Relaxed structures from a DFT study of the etch step *Ga + *AsH2 + HF(g) → *Ga-F + AsH3(g) (HF turning AsH2 into AsH3; once the site has reacted with 1 HF) on GaAs(110), with one OH on each top Ga and one H on each top As

They can include metastable forms and reference structures, such as a clean host or a free molecule. Learned potentials proposed many of the starting structures, and made any amorphous part.

A slab (As30FGa30H25O12), relaxed in r2SCAN+rVV10 with the first 42 atoms held:
98
Lattice="11.9803 0 0 0 11.2952 0 0 0 25" pbc="T T F"
H 0.693 4.458 6.005
H 4.683 4.457 6.003
H 8.671 4.458 6
H 0.688 10.106 6.002
H 4.677 10.106 6
H 8.676 10.107 6.001
O 3.862 4.509 6.504
O 7.853 4.507 6.505
O 11.853 4.505 6.507
O 3.858 10.156 6.505
O 7.857 10.155 6.505
O 11.848 10.156 6.504
H 2.028 2.266 6.864
H 6.022 2.264 6.863
H 10.014 2.266 6.864
H 2.027 7.912 6.863
H 6.022 7.912 6.863
H 10.016 7.911 6.863
Ga 0.007 5.607 7.942
Ga 4 5.609 7.94
Ga 7.993 5.608 7.941
Ga 0.006 11.257 7.94
Ga 3.999 11.257 7.94
Ga 7.994 11.256 7.94
As 2.003 1.36 8.065
As 5.997 1.359 8.065
As 9.991 1.36 8.066
As 2.004 7.007 8.065
As 5.997 7.007 8.065
As 9.991 7.006 8.065
Ga 1.995 2.848 10.015
Ga 5.989 2.847 10.014
Ga 9.982 2.848 10.015
As 0 4.254 9.992
As 3.993 4.253 9.988
As 7.986 4.253 9.988
Ga 1.995 8.495 10.015
Ga 5.989 8.495 10.014
Ga 9.983 8.493 10.014
As -0.001 9.901 9.988
As 3.993 9.901 9.988
As 7.987 9.9 9.988
As 1.998 1.4 11.986
As 5.992 1.39 11.962
As 9.982 1.399 11.982
Ga -0.001 5.648 11.995
Ga 3.986 5.669 11.983
Ga 7.994 5.669 11.979
As 1.989 7.074 11.992
As 5.99 7.075 11.996
As 9.992 7.075 11.997
Ga 3.992 11.287 12.014
Ga 7.99 11.279 12.017
Ga 11.979 11.28 12.001
Ga 5.984 2.906 13.847
Ga 2.022 2.847 13.943
Ga 9.954 2.845 13.937
As 11.977 4.206 13.967
As 3.989 4.277 13.98
As 7.985 4.269 13.967
Ga 1.995 8.499 13.979
Ga 5.998 8.48 13.992
Ga 9.991 8.477 14.002
As 4.004 9.893 14.048
As 11.979 9.914 14.024
As 7.99 9.891 14.055
F 5.97 1.801 15.282
As 2.053 1.407 15.92
As 9.933 1.418 15.916
As 10.006 6.945 15.924
As 1.967 6.965 15.88
As 5.996 6.968 15.93
Ga 11.978 0.063 16.03
Ga 0.004 5.534 16.013
Ga 8.008 5.571 16.043
Ga 3.971 5.597 16.052
Ga 3.795 11.016 16.234
Ga 8.239 10.978 16.259
H 1.998 2.312 17.12
H 9.946 2.331 17.111
H 9.987 7.822 17.141
H 1.919 7.854 17.089
H 6.026 7.862 17.146
As 6.009 0.117 17.26
O 0.226 4.44 17.447
O 2.897 9.942 17.432
O 4.053 4.55 17.526
O 8.144 4.489 17.488
O 8.919 9.831 17.482
O 11.817 10.313 17.506
H 9.866 9.973 17.65
H 7.282 4.248 17.843
H 0.716 10.038 17.801
H 5.978 1.472 17.895
H 3.183 4.438 17.927
H 11.426 4.395 18.007
H 3.477 9.488 18.05
H 6.006 10.586 18.529

A slab (As30FGa30H25O12), relaxed in r2SCAN+rVV10 with the first 42 atoms held:
98
Lattice="11.9803 0 0 0 11.2952 0 0 0 25" pbc="T T F"
H 0.693 4.458 6.005
H 4.683 4.457 6.003
H 8.671 4.458 6
H 0.688 10.106 6.002
H 4.677 10.106 6
H 8.676 10.107 6.001
O 3.862 4.509 6.504
O 7.853 4.507 6.505
O 11.853 4.505 6.507
O 3.858 10.156 6.505
O 7.857 10.155 6.505
O 11.848 10.156 6.504
H 2.028 2.266 6.864
H 6.022 2.264 6.863
H 10.014 2.266 6.864
H 2.027 7.912 6.863
H 6.022 7.912 6.863
H 10.016 7.911 6.863
Ga 0.007 5.607 7.942
Ga 4 5.609 7.94
Ga 7.993 5.608 7.941
Ga 0.006 11.257 7.94
Ga 3.999 11.257 7.94
Ga 7.994 11.256 7.94
As 2.003 1.36 8.065
As 5.997 1.359 8.065
As 9.991 1.36 8.066
As 2.004 7.007 8.065
As 5.997 7.007 8.065
As 9.991 7.006 8.065
Ga 1.995 2.848 10.015
Ga 5.989 2.847 10.014
Ga 9.982 2.848 10.015
As 0 4.254 9.992
As 3.993 4.253 9.988
As 7.986 4.253 9.988
Ga 1.995 8.495 10.015
Ga 5.989 8.495 10.014
Ga 9.983 8.493 10.014
As -0.001 9.901 9.988
As 3.993 9.901 9.988
As 7.987 9.9 9.988
As 1.998 1.401 11.986
As 5.989 1.389 11.96
As 9.985 1.398 11.982
Ga 11.977 5.65 11.993
Ga 3.987 5.672 11.98
Ga 7.994 5.666 11.983
As 1.988 7.073 11.995
As 5.992 7.077 11.995
As 9.99 7.076 11.997
Ga 0.002 11.276 12.004
Ga 3.988 11.284 12.016
Ga 7.99 11.285 12.013
Ga 5.981 2.904 13.844
Ga 2.026 2.846 13.944
Ga 9.957 2.842 13.937
As 11.978 4.204 13.962
As 3.99 4.281 13.975
As 7.985 4.264 13.973
Ga 1.989 8.478 13.998
Ga 5.998 8.494 13.983
Ga 9.981 8.487 13.997
As 0.002 9.907 14.029
As 3.995 9.888 14.049
As 7.988 9.905 14.053
F 5.929 1.791 15.272
As 2.064 1.411 15.922
As 9.946 1.418 15.918
As 1.964 6.934 15.912
As 5.995 6.987 15.914
As 9.999 6.951 15.909
Ga 0.008 0.063 16.031
Ga 11.962 5.518 16.01
Ga 7.993 5.582 16.041
Ga 3.987 5.591 16.052
Ga 3.804 11.017 16.232
Ga 8.247 10.982 16.264
H 2.056 2.324 17.117
H 10.026 2.328 17.113
H 1.926 7.836 17.112
H 9.991 7.822 17.131
H 6.031 7.875 17.135
As 6.018 0.126 17.261
O 11.823 4.376 17.417
O 2.91 9.935 17.426
O 3.905 4.543 17.525
O 7.815 4.504 17.486
O 8.927 9.834 17.484
O 11.83 10.313 17.506
H 9.875 9.973 17.649
H 4.784 4.287 17.826
H 0.731 10.039 17.799
H 6.009 1.487 17.883
H 8.644 4.401 17.964
H 0.569 4.463 18.042
H 3.49 9.501 18.058
H 6.02 10.606 18.537

A slab (As30FGa30H25O12), relaxed in r2SCAN+rVV10 with the first 42 atoms held:
98
Lattice="11.9803 0 0 0 11.2952 0 0 0 25" pbc="T T F"
H 0.693 4.458 6.005
H 4.683 4.457 6.003
H 8.671 4.458 6
H 0.688 10.106 6.002
H 4.677 10.106 6
H 8.676 10.107 6.001
O 3.862 4.509 6.504
O 7.853 4.507 6.505
O 11.853 4.505 6.507
O 3.858 10.156 6.505
O 7.857 10.155 6.505
O 11.848 10.156 6.504
H 2.028 2.266 6.864
H 6.022 2.264 6.863
H 10.014 2.266 6.864
H 2.027 7.912 6.863
H 6.022 7.912 6.863
H 10.016 7.911 6.863
Ga 0.007 5.607 7.942
Ga 4 5.609 7.94
Ga 7.993 5.608 7.941
Ga 0.006 11.257 7.94
Ga 3.999 11.257 7.94
Ga 7.994 11.256 7.94
As 2.003 1.36 8.065
As 5.997 1.359 8.065
As 9.991 1.36 8.066
As 2.004 7.007 8.065
As 5.997 7.007 8.065
As 9.991 7.006 8.065
Ga 1.995 2.848 10.015
Ga 5.989 2.847 10.014
Ga 9.982 2.848 10.015
As 0 4.254 9.992
As 3.993 4.253 9.988
As 7.986 4.253 9.988
Ga 1.995 8.495 10.015
Ga 5.989 8.495 10.014
Ga 9.983 8.493 10.014
As -0.001 9.901 9.988
As 3.993 9.901 9.988
As 7.987 9.9 9.988
As 1.999 1.399 11.984
As 5.99 1.386 11.957
As 9.983 1.398 11.984
Ga 3.989 5.673 11.977
Ga 7.992 5.67 11.98
Ga 11.979 5.652 11.993
As 1.989 7.076 11.999
As 5.991 7.079 11.995
As 9.99 7.078 11.999
Ga 0.001 11.278 12.006
Ga 3.99 11.28 12.016
Ga 7.988 11.282 12.012
Ga 5.987 2.897 13.842
Ga 2.029 2.857 13.93
Ga 9.957 2.854 13.931
As 0.001 4.211 13.963
As 3.998 4.276 13.964
As 7.983 4.268 13.967
Ga 2.006 8.476 14.008
Ga 5.991 8.484 13.993
Ga 9.971 8.483 14.004
As 0.002 9.895 14.032
As 3.999 9.895 14.05
As 7.981 9.902 14.051
F 5.967 1.788 15.271
As 2.075 1.424 15.908
As 9.924 1.426 15.911
As 1.978 6.933 15.919
As 10.001 6.939 15.91
As 5.992 6.975 15.928
Ga 0.008 0.093 15.978
Ga 11.976 5.524 16.017
Ga 3.987 5.576 16.045
Ga 7.992 5.572 16.042
Ga 3.787 10.987 16.254
Ga 8.21 10.99 16.258
H 2.039 2.342 17.1
H 10.012 2.342 17.102
H 1.988 7.795 17.146
H 9.995 7.792 17.144
H 6.001 7.861 17.148
As 5.998 0.1 17.276
O 11.848 4.406 17.445
O 0.01 10.247 17.433
O 3.864 4.487 17.487
O 7.865 4.469 17.473
H 2.083 9.933 17.497
O 3.05 9.856 17.467
O 8.949 9.855 17.466
H 9.915 9.931 17.495
H 4.73 4.256 17.838
H 6.009 1.468 17.881
H 0.655 4.438 17.999
H 8.678 4.458 17.989
H 0.008 10.724 18.27
H 6.001 10.583 18.549

A slab (As30FGa30H25O12), relaxed in r2SCAN+rVV10 with the first 42 atoms held:
98
Lattice="11.9803 0 0 0 11.2952 0 0 0 27.5" pbc="T T F"
H 0.693 4.458 6.005
H 4.683 4.457 6.003
H 8.671 4.458 6
H 0.688 10.106 6.002
H 4.677 10.106 6
H 8.676 10.107 6.001
O 3.862 4.509 6.504
O 7.853 4.507 6.505
O 11.853 4.505 6.507
O 3.858 10.156 6.504
O 7.857 10.155 6.505
O 11.848 10.156 6.504
H 2.028 2.266 6.864
H 6.022 2.264 6.863
H 10.014 2.266 6.864
H 2.027 7.912 6.863
H 6.022 7.912 6.863
H 10.016 7.911 6.863
Ga 0.007 5.607 7.942
Ga 4 5.609 7.94
Ga 7.993 5.608 7.94
Ga 0.006 11.257 7.94
Ga 3.999 11.257 7.94
Ga 7.994 11.256 7.94
As 2.003 1.36 8.065
As 5.997 1.359 8.065
As 9.991 1.36 8.066
As 2.004 7.007 8.065
As 5.997 7.007 8.065
As 9.991 7.006 8.065
Ga 1.995 2.848 10.015
Ga 5.989 2.847 10.014
Ga 9.982 2.848 10.015
As 0 4.254 9.992
As 3.993 4.253 9.988
As 7.986 4.253 9.988
Ga 1.995 8.495 10.015
Ga 5.989 8.495 10.014
Ga 9.983 8.493 10.014
As -0.001 9.901 9.988
As 3.993 9.901 9.988
As 7.987 9.9 9.988
As 1.997 1.401 11.986
As 5.989 1.389 11.959
As 9.985 1.398 11.982
Ga 3.986 5.673 11.979
Ga 7.993 5.667 11.982
Ga 11.977 5.65 11.992
As 1.987 7.074 11.995
As 5.992 7.077 11.994
As 9.99 7.076 11.998
Ga 0.002 11.276 12.005
Ga 3.987 11.284 12.015
Ga 7.99 11.285 12.013
Ga 5.979 2.905 13.842
Ga 2.026 2.847 13.944
Ga 9.956 2.842 13.937
As 11.978 4.204 13.96
As 3.989 4.283 13.974
As 7.984 4.263 13.972
Ga 1.989 8.478 13.998
Ga 5.997 8.493 13.982
Ga 9.98 8.485 13.999
As 0.002 9.906 14.029
As 3.995 9.887 14.047
As 7.988 9.904 14.053
F 5.924 1.789 15.267
As 2.066 1.409 15.921
As 9.947 1.418 15.919
As 1.963 6.933 15.911
As 9.999 6.946 15.912
As 5.996 6.987 15.912
Ga 0.009 0.063 16.03
Ga 11.963 5.516 16.01
Ga 7.992 5.58 16.04
Ga 3.987 5.593 16.053
Ga 3.806 11.016 16.231
Ga 8.248 10.983 16.264
H 2.059 2.319 17.119
H 10.025 2.327 17.114
H 1.923 7.834 17.112
H 9.994 7.816 17.135
H 6.033 7.874 17.134
As 6.019 0.129 17.261
O 11.834 4.373 17.417
O 2.911 9.931 17.423
O 3.906 4.543 17.524
O 7.806 4.494 17.479
O 8.929 9.831 17.479
O 11.832 10.313 17.506
H 9.877 9.97 17.647
H 4.786 4.277 17.815
H 0.732 10.036 17.796
H 6.009 1.493 17.876
H 0.596 4.445 18.026
H 8.625 4.407 17.978
H 3.491 9.506 18.061
H 6.02 10.616 18.541

A slab (As30F2Ga30H26O12), relaxed in r2SCAN+rVV10 with the first 42 atoms held:
100
Lattice="11.9803 0 0 0 11.2952 0 0 0 27.5" pbc="T T F"
H 0.693 4.458 6.005
H 4.683 4.457 6.003
H 8.671 4.458 6
H 0.688 10.106 6.002
H 4.677 10.106 6
H 8.676 10.107 6.001
O 3.862 4.509 6.504
O 7.853 4.507 6.505
O 11.853 4.505 6.507
O 3.858 10.156 6.504
O 7.857 10.155 6.505
O 11.848 10.156 6.504
H 2.028 2.266 6.864
H 6.022 2.264 6.863
H 10.014 2.266 6.864
H 2.027 7.912 6.863
H 6.022 7.912 6.863
H 10.016 7.911 6.863
Ga 0.007 5.607 7.942
Ga 4 5.609 7.94
Ga 7.993 5.608 7.94
Ga 0.006 11.257 7.94
Ga 3.999 11.257 7.94
Ga 7.994 11.256 7.94
As 2.003 1.36 8.065
As 5.997 1.359 8.065
As 9.991 1.36 8.066
As 2.004 7.007 8.065
As 5.997 7.007 8.065
As 9.991 7.006 8.065
Ga 1.995 2.848 10.015
Ga 5.989 2.847 10.014
Ga 9.982 2.848 10.015
As 0 4.254 9.992
As 3.993 4.253 9.988
As 7.986 4.253 9.988
Ga 1.995 8.495 10.015
Ga 5.989 8.495 10.014
Ga 9.983 8.493 10.014
As -0.001 9.901 9.988
As 3.993 9.901 9.988
As 7.987 9.9 9.988
As 2.005 1.405 11.986
As 5.983 1.393 11.96
As 9.981 1.396 11.983
Ga 0.001 5.647 11.998
Ga 3.987 5.669 11.981
Ga 7.993 5.671 11.977
As 1.989 7.073 11.996
As 5.99 7.074 11.998
As 9.992 7.076 11.991
Ga 0.009 11.289 11.994
Ga 3.989 11.273 12.024
Ga 7.98 11.287 12.016
Ga 5.976 2.904 13.849
Ga 2.032 2.844 13.949
Ga 9.965 2.836 13.942
Ga 9.982 8.545 13.944
As 0.002 4.206 13.975
As 3.99 4.283 13.98
As 7.99 4.256 13.96
Ga 1.98 8.468 14.004
Ga 5.994 8.461 14.011
As 0.014 9.927 14.012
As 3.994 9.869 14.06
As 7.964 9.911 14.054
F 5.965 1.788 15.271
As 10.018 7.039 15.846
As 2.07 1.402 15.921
As 9.933 1.402 15.916
As 1.952 6.929 15.929
Ga 0.006 0.064 16.026
Ga 8.06 5.646 15.961
Ga 11.923 5.554 16.008
As 5.985 6.933 15.956
Ga 3.95 5.546 16.091
Ga 3.813 11.003 16.243
Ga 8.22 10.976 16.276
H 2.085 2.323 17.112
H 10.017 2.311 17.11
H 1.927 7.833 17.127
H 9.966 7.883 17.085
H 6.054 7.833 17.167
As 6.007 0.126 17.283
O 2.905 9.905 17.416
O 3.731 4.481 17.519
O 11.512 4.519 17.453
O 8.221 4.584 17.46
O 8.922 9.832 17.49
O 11.832 10.302 17.493
H 9.868 9.981 17.654
H 9.124 4.508 17.797
H 0.734 10.024 17.78
H 6.003 1.494 17.893
H 4.573 4.136 17.858
H 7.107 3.944 18.046
H 0.284 4.319 18.019
H 3.448 9.614 18.155
F 6.251 3.535 18.366
H 6.005 10.587 18.544

A slab (As30F2Ga30H26O12), relaxed in r2SCAN+rVV10 with the first 42 atoms held:
100
Lattice="11.9803 0 0 0 11.2952 0 0 0 27.5" pbc="T T F"
H 0.693 4.458 6.005
H 4.683 4.457 6.003
H 8.671 4.458 6
H 0.688 10.106 6.002
H 4.677 10.106 6
H 8.676 10.107 6.001
O 3.862 4.509 6.504
O 7.853 4.507 6.505
O 11.853 4.505 6.507
O 3.858 10.156 6.504
O 7.857 10.155 6.505
O 11.848 10.156 6.504
H 2.028 2.266 6.864
H 6.022 2.264 6.863
H 10.014 2.266 6.864
H 2.027 7.912 6.863
H 6.022 7.912 6.863
H 10.016 7.911 6.863
Ga 0.007 5.607 7.942
Ga 4 5.609 7.94
Ga 7.993 5.608 7.94
Ga 0.006 11.257 7.94
Ga 3.999 11.257 7.94
Ga 7.994 11.256 7.94
As 2.003 1.36 8.065
As 5.997 1.359 8.065
As 9.991 1.36 8.066
As 2.004 7.007 8.065
As 5.997 7.007 8.065
As 9.991 7.006 8.065
Ga 1.995 2.848 10.015
Ga 5.989 2.847 10.014
Ga 9.982 2.848 10.015
As 0 4.254 9.992
As 3.993 4.253 9.988
As 7.986 4.253 9.988
Ga 1.995 8.495 10.015
Ga 5.989 8.495 10.014
Ga 9.983 8.493 10.014
As -0.001 9.901 9.988
As 3.993 9.901 9.988
As 7.987 9.9 9.988
As 1.988 1.405 11.99
As 5.989 1.383 11.952
As 9.992 1.402 11.986
Ga 11.978 5.648 11.995
Ga 3.983 5.676 11.973
Ga 7.996 5.668 11.984
As 1.986 7.075 12
As 5.992 7.078 11.989
As 9.99 7.076 12.004
Ga 0.001 11.262 12.015
Ga 3.975 11.291 12.011
Ga 8.003 11.292 12.008
Ga 5.99 2.898 13.832
Ga 9.967 2.845 13.944
Ga 5.996 8.552 13.934
Ga 2.012 2.841 13.957
As 0 4.218 13.972
As 3.992 4.265 13.954
As 7.987 4.263 13.976
Ga 1.991 8.449 14.025
Ga 9.971 8.462 14.025
As 3.974 9.899 14.042
As 8.001 9.924 14.046
As 11.978 9.881 14.04
F 5.937 1.763 15.24
As 2.057 1.403 15.932
As 9.95 1.418 15.925
As 9.993 6.913 15.949
As 6.011 7.07 15.853
Ga 0.007 0.05 16.031
Ga 4.061 5.636 15.969
Ga 7.944 5.598 16.033
As 1.976 6.891 15.951
Ga 11.96 5.476 16.067
Ga 3.806 11.013 16.232
Ga 8.236 10.995 16.266
H 2.018 2.294 17.146
H 10.058 2.333 17.116
H 2.004 7.799 17.147
H 5.999 7.92 17.098
H 9.971 7.795 17.163
As 6.01 0.159 17.263
O 11.778 4.335 17.445
O 4.296 4.553 17.441
O 2.947 9.865 17.393
O 7.466 4.565 17.458
O 8.907 9.819 17.465
O 11.812 10.292 17.5
H 9.854 9.956 17.641
H 5.224 4.449 17.7
H 5.991 1.542 17.832
H 0.705 9.997 17.792
H 0.618 4.222 17.953
H 8.198 4.319 18.031
H 3.175 4.169 18.233
H 3.437 9.726 18.208
H 6.012 10.681 18.564
F 2.313 3.924 18.666

A slab (As30F2Ga30H26O12), relaxed in r2SCAN+rVV10 with the first 42 atoms held:
100
Lattice="11.9803 0 0 0 11.2952 0 0 0 27.5" pbc="T T F"
H 0.693 4.458 6.005
H 4.683 4.457 6.003
H 8.671 4.458 6
H 0.688 10.106 6.002
H 4.677 10.106 6
H 8.676 10.107 6.001
O 3.862 4.509 6.504
O 7.853 4.507 6.505
O 11.853 4.505 6.507
O 3.858 10.156 6.504
O 7.857 10.155 6.505
O 11.848 10.156 6.504
H 2.028 2.266 6.864
H 6.022 2.264 6.863
H 10.014 2.266 6.864
H 2.027 7.912 6.863
H 6.022 7.912 6.863
H 10.016 7.911 6.863
Ga 0.007 5.607 7.942
Ga 4 5.609 7.94
Ga 7.993 5.608 7.94
Ga 0.006 11.257 7.94
Ga 3.999 11.257 7.94
Ga 7.994 11.256 7.94
As 2.003 1.36 8.065
As 5.997 1.359 8.065
As 9.991 1.36 8.066
As 2.004 7.007 8.065
As 5.997 7.007 8.065
As 9.991 7.006 8.065
Ga 1.995 2.848 10.015
Ga 5.989 2.847 10.014
Ga 9.982 2.848 10.015
As 0 4.254 9.992
As 3.993 4.253 9.988
As 7.986 4.253 9.988
Ga 1.995 8.495 10.015
Ga 5.989 8.495 10.014
Ga 9.983 8.493 10.014
As -0.001 9.901 9.988
As 3.993 9.901 9.988
As 7.987 9.9 9.988
As 1.989 1.404 11.984
As 5.988 1.385 11.955
As 9.993 1.4 11.984
Ga 3.986 5.67 11.983
Ga 7.993 5.673 11.979
Ga 11.977 5.654 11.991
As 1.991 7.073 12.002
As 5.988 7.081 11.99
As 9.988 7.076 12
Ga 0.004 11.261 12.014
Ga 3.975 11.289 12.014
Ga 8.001 11.293 12.008
Ga 5.989 2.9 13.837
Ga 2.014 2.835 13.95
Ga 9.956 2.841 13.941
Ga 5.992 8.564 13.931
As 11.977 4.206 13.955
As 3.99 4.263 13.974
As 7.986 4.269 13.968
Ga 2.007 8.447 14.028
Ga 9.971 8.464 14.017
As 0.002 9.867 14.03
As 8.002 9.924 14.044
As 3.973 9.915 14.058
F 5.984 1.779 15.256
As 6 7.091 15.848
As 2.032 1.405 15.916
As 9.933 1.401 15.914
As 10 6.917 15.943
Ga 11.978 0.043 16.006
Ga 11.978 5.482 16.015
Ga 4.085 5.6 16.025
Ga 7.932 5.628 16.008
As 2.004 6.882 15.962
Ga 3.798 11.04 16.256
Ga 8.213 10.98 16.275
H 1.943 2.304 17.114
H 10.064 2.313 17.106
H 6.009 7.942 17.091
H 2.004 7.797 17.155
H 9.978 7.804 17.153
As 6.006 0.152 17.279
O 11.906 4.23 17.33
O 2.959 9.852 17.395
O 4.488 4.571 17.493
O 7.418 4.648 17.461
O 8.92 9.812 17.462
O 11.817 10.289 17.483
H 5.458 4.549 17.605
H 9.869 9.954 17.62
H 0.715 9.976 17.741
H 8.066 4.016 17.786
H 5.994 1.522 17.871
H 4.025 3.317 18.108
H 0.207 4.548 18.193
H 3.267 9.969 18.299
F 3.793 2.46 18.534
H 6.003 10.645 18.56

A slab (As30F2Ga30H26O12), relaxed in r2SCAN+rVV10 with the first 42 atoms held:
100
Lattice="11.9803 0 0 0 11.2952 0 0 0 27.5" pbc="T T F"
H 0.693 4.458 6.005
H 4.683 4.457 6.003
H 8.671 4.458 6
H 0.688 10.106 6.002
H 4.677 10.106 6
H 8.676 10.107 6.001
O 3.862 4.509 6.504
O 7.853 4.507 6.505
O 11.853 4.505 6.507
O 3.858 10.156 6.504
O 7.857 10.155 6.505
O 11.848 10.156 6.504
H 2.028 2.266 6.864
H 6.022 2.264 6.863
H 10.014 2.266 6.864
H 2.027 7.912 6.863
H 6.022 7.912 6.863
H 10.016 7.911 6.863
Ga 0.007 5.607 7.942
Ga 4 5.609 7.94
Ga 7.993 5.608 7.94
Ga 0.006 11.257 7.94
Ga 3.999 11.257 7.94
Ga 7.994 11.256 7.94
As 2.003 1.36 8.065
As 5.997 1.359 8.065
As 9.991 1.36 8.066
As 2.004 7.007 8.065
As 5.997 7.007 8.065
As 9.991 7.006 8.065
Ga 1.995 2.848 10.015
Ga 5.989 2.847 10.014
Ga 9.982 2.848 10.015
As 0 4.254 9.992
As 3.993 4.253 9.988
As 7.986 4.253 9.988
Ga 1.995 8.495 10.015
Ga 5.989 8.495 10.014
Ga 9.983 8.493 10.014
As -0.001 9.901 9.988
As 3.993 9.901 9.988
As 7.987 9.9 9.988
Ga 3.993 0.003 11.956
As 1.994 1.406 11.98
As 6 1.368 11.95
As 9.974 1.402 11.978
Ga 7.977 5.626 12.012
Ga 4.015 5.679 11.987
Ga 11.967 5.691 11.976
As 2.006 7.08 11.987
As 6.015 7.088 12.017
As 9.957 7.088 12.03
Ga 11.965 11.293 11.991
Ga 8.004 11.239 12.069
Ga 5.886 2.826 13.863
Ga 10.007 2.845 13.931
Ga 1.98 2.905 13.899
As 11.973 4.284 13.949
Ga 1.996 8.555 13.934
As 4.045 9.896 13.934
As 7.939 4.148 13.996
As 3.97 4.3 14.009
Ga 6.047 8.485 14.041
As 11.958 9.893 13.988
Ga 9.94 8.461 14.089
As 7.99 9.964 14.198
F 5.522 1.49 15.244
Ga 4.133 0.173 15.76
Ga 0.143 0.035 15.943
As 10.15 1.445 15.893
As 2.107 1.461 15.851
As 1.971 7.107 15.861
Ga 7.978 5.472 16.034
Ga 0.081 5.564 16.045
As 9.994 6.841 15.955
As 6.001 6.945 15.965
Ga 3.909 5.669 16.078
Ga 8.453 11.056 16.468
H 10.274 2.401 17.048
H 2.103 2.344 17.062
H 1.942 8.001 17.07
H 9.896 7.731 17.162
H 6.042 7.858 17.163
O 4.717 10.573 17.203
O 7.883 4.217 17.341
O 9.34 9.696 17.28
O 0.35 4.45 17.437
H 10.289 9.873 17.424
O 0.125 10.192 17.382
O 3.401 4.727 17.532
H 1.285 4.503 17.695
H 3.943 3.96 17.762
H 4.443 11.006 18.019
F 4.424 2.219 18.133
As 7.103 0.837 18.159
H 5.357 1.936 18.169
H 8.119 4.544 18.214
H 0.411 10.606 18.202
H 8.358 1.328 18.853
H 6.996 10.886 19.007

A slab (As29F2Ga30H23O12), relaxed in r2SCAN+rVV10 with the first 42 atoms held:
96
Lattice="11.9803 0 0 0 11.2952 0 0 0 27.5" pbc="T T F"
H 0.693 4.458 6.005
H 4.683 4.457 6.003
H 8.671 4.458 6
H 0.688 10.106 6.002
H 4.677 10.106 6
H 8.676 10.107 6.001
O 3.862 4.509 6.504
O 7.853 4.507 6.505
O 11.853 4.505 6.507
O 3.858 10.156 6.504
O 7.857 10.155 6.505
O 11.848 10.156 6.504
H 2.028 2.266 6.864
H 6.022 2.264 6.863
H 10.014 2.266 6.864
H 2.027 7.912 6.863
H 6.022 7.912 6.863
H 10.016 7.911 6.863
Ga 0.007 5.607 7.942
Ga 4 5.609 7.94
Ga 7.993 5.608 7.94
Ga 0.006 11.257 7.94
Ga 3.999 11.257 7.94
Ga 7.994 11.256 7.94
As 2.003 1.36 8.065
As 5.997 1.359 8.065
As 9.991 1.36 8.066
As 2.004 7.007 8.065
As 5.997 7.007 8.065
As 9.991 7.006 8.065
Ga 1.995 2.848 10.015
Ga 5.989 2.847 10.014
Ga 9.982 2.848 10.015
As 0 4.254 9.992
As 3.993 4.253 9.988
As 7.986 4.253 9.988
Ga 1.995 8.495 10.015
Ga 5.989 8.495 10.014
Ga 9.983 8.493 10.014
As -0.001 9.901 9.988
As 3.993 9.901 9.988
As 7.987 9.9 9.988
As 5.989 1.372 11.947
Ga 3.971 0.001 11.964
As 1.989 1.418 11.995
As 9.994 1.406 11.982
Ga 7.978 5.626 12.017
Ga 3.999 5.674 11.983
Ga 11.978 5.677 11.98
As 2.002 7.078 11.994
As 6.008 7.082 12.007
As 9.965 7.077 12.024
Ga 0.004 11.275 12.006
Ga 8.012 11.278 12.032
Ga 5.883 2.86 13.841
Ga 10.002 2.853 13.936
As 3.996 9.897 13.946
Ga 1.993 2.856 13.971
As 7.944 4.174 14.023
As 0.004 4.26 13.953
As 3.956 4.307 14.003
Ga 1.987 8.485 13.995
Ga 6.011 8.536 13.983
As 0.001 9.888 14.02
Ga 9.96 8.468 14.057
As 7.994 9.961 14.116
F 5.505 1.522 15.183
Ga 4.223 0.159 15.795
As 2.143 1.396 15.938
As 10.193 1.439 15.893
As 1.991 6.996 15.949
As 5.987 7.07 15.91
Ga 0.018 5.545 16.024
As 9.955 6.883 15.959
Ga 7.884 5.55 16.059
Ga 4.024 5.641 16.093
Ga 0.156 11.265 16.06
Ga 8.411 11.138 16.274
H 2.164 2.309 17.13
H 10.218 2.352 17.089
H 1.93 7.92 17.136
H 6.004 7.98 17.107
F 7.239 0.814 17.238
H 9.936 7.782 17.162
O 5.016 10.646 17.165
O 0.073 4.274 17.316
O 9.017 9.848 17.423
H 7.78 3.647 17.497
O 4.058 4.521 17.501
O 7.41 4.536 17.483
O 0.057 10.166 17.481
H 5.738 11.208 17.493
H 11.1 9.975 17.652
H 4.974 4.36 17.769
H 0.527 4.554 18.117
H 8.618 9.98 18.29
